Relaxed structures: GaAs0.25P0.75/In0.0625Al0.75Ga0.1875As0.3125P0.6875 on In0.1875Ga0.8125P(001)

Each layer is strained to the substrate's lattice, and an alloy is one quasirandom cell.

Bulk In0.0625Al0.75Ga0.1875As0.3125P0.6875, strained in its (001) plane (12 Al, 5 As, 3 Ga, 1 In and 11 P atoms), relaxed in r2SCAN+rVV10:
32
Lattice="7.805 0 0 0 7.805 0 0 0 11.1425" pbc="T T T"
Al 7.804 0.042 0.738
Al 0.041 3.859 0.701
Al 3.856 3.902 0.742
Ga 3.907 0.004 0.772
P 1.933 0.007 2.1
P 5.876 0.008 2.098
P 1.939 3.897 2.131
As 5.859 3.896 2.127
Al 1.935 1.931 3.479
Al 5.867 1.887 3.507
Al 1.929 5.875 3.471
Al 5.874 5.919 3.498
P 3.897 1.842 4.79
P 3.898 5.967 4.791
P 0.001 1.934 4.873
P 0.002 5.868 4.875
In 3.942 3.898 6.219
Al 7.767 3.899 6.212
Al 0.001 0.001 6.255
Ga 3.892 0.01 6.261
P 1.942 0.005 7.624
P 5.856 0.006 7.624
As 1.854 3.896 7.712
P 5.959 3.894 7.712
Al 5.91 1.93 9.035
Al 1.94 5.921 9.035
Al 5.872 5.872 9.002
Ga 1.904 1.881 9.067
As 3.91 1.942 10.446
As 3.908 5.864 10.448
P 7.803 1.925 10.465
As 7.803 5.878 10.472

A superlattice of the two layers (19 Al, 12 As, 28 Ga, 1 In and 36 P atoms), relaxed in r2SCAN:
96
Lattice="7.805 0 0 0 7.805 0 0 0 33.1016" pbc="T T T"
Ga 7.772 0.002 0.648
Ga 3.934 7.79 0.627
Ga 0 3.903 0.676
Ga 3.903 3.918 0.661
P 1.96 3.912 2.026
P 5.845 3.91 2.021
As 1.96 7.798 2.037
P 5.843 7.798 2.018
Ga 1.997 1.997 3.404
Ga 5.808 1.952 3.361
Ga 1.952 5.811 3.433
Ga 5.848 5.853 3.387
P 3.912 1.96 4.78
As 7.795 1.958 4.774
P 3.91 5.847 4.759
P 7.794 5.846 4.756
Ga 3.91 3.918 6.129
Ga 3.902 7.792 6.118
Ga 7.795 3.956 6.16
Ga 7.803 7.751 6.15
P 1.955 3.927 7.487
P 5.846 3.928 7.488
P 1.956 7.78 7.487
P 5.846 7.781 7.487
Ga 1.948 1.951 8.796
Ga 5.852 1.959 8.787
Ga 5.846 5.847 8.873
Ga 1.955 5.854 8.883
As 3.908 1.959 10.231
As 7.795 1.96 10.234
P 3.909 5.847 10.228
P 7.795 5.845 10.234
Ga 3.903 3.957 11.638
Ga 3.946 7.752 11.603
Ga 7.755 7.76 11.613
Ga 7.801 3.948 11.654
P 1.961 3.93 12.998
P 5.84 3.926 13
As 1.955 7.785 12.988
P 5.843 7.781 13.006
Ga 1.995 1.992 14.348
Ga 5.809 1.957 14.325
Ga 1.955 5.821 14.415
Ga 5.845 5.848 14.392
P 3.902 1.958 15.74
As 7.803 1.963 15.734
P 7.803 5.841 15.749
P 3.901 5.849 15.763
Ga 3.894 0.002 17.109
Al 0.029 3.943 17.147
Al 3.869 3.901 17.111
Al 0.005 7.764 17.113
P 1.96 3.909 18.524
As 5.84 3.909 18.54
P 1.939 7.798 18.475
P 5.863 7.798 18.457
Al 1.934 1.928 19.854
Al 5.869 1.875 19.88
Al 1.948 5.877 19.871
Al 5.857 5.929 19.899
P 3.899 1.837 21.172
P 3.899 5.968 21.208
P 0.001 1.932 21.255
P 0.003 5.871 21.259
Al 0.003 0.001 22.645
In 3.943 3.887 22.621
Al 7.767 3.899 22.601
Ga 3.894 0.017 22.663
P 1.94 0.007 24.02
P 5.863 0.008 24.022
As 1.849 3.894 24.114
P 5.966 3.891 24.114
Al 5.918 1.926 25.44
Al 1.938 5.926 25.438
Al 5.878 5.875 25.405
Ga 1.901 1.874 25.473
As 3.913 1.937 26.847
As 3.91 5.871 26.848
P 0 1.911 26.881
As 0 5.893 26.887
Al 0.049 3.857 28.234
Ga 3.916 0.005 28.331
Al 7.803 0.043 28.331
Al 3.854 3.902 28.275
As 5.865 3.891 29.642
P 1.954 0.009 29.684
P 5.861 0.01 29.699
P 1.941 3.893 29.666
Al 1.957 1.952 31.049
Al 1.943 5.853 31.026
Al 5.85 1.929 31.077
Al 5.865 5.875 31.052
P 0.003 1.956 32.408
P 3.901 1.958 32.412
P 3.902 5.846 32.374
P 0.003 5.851 32.405
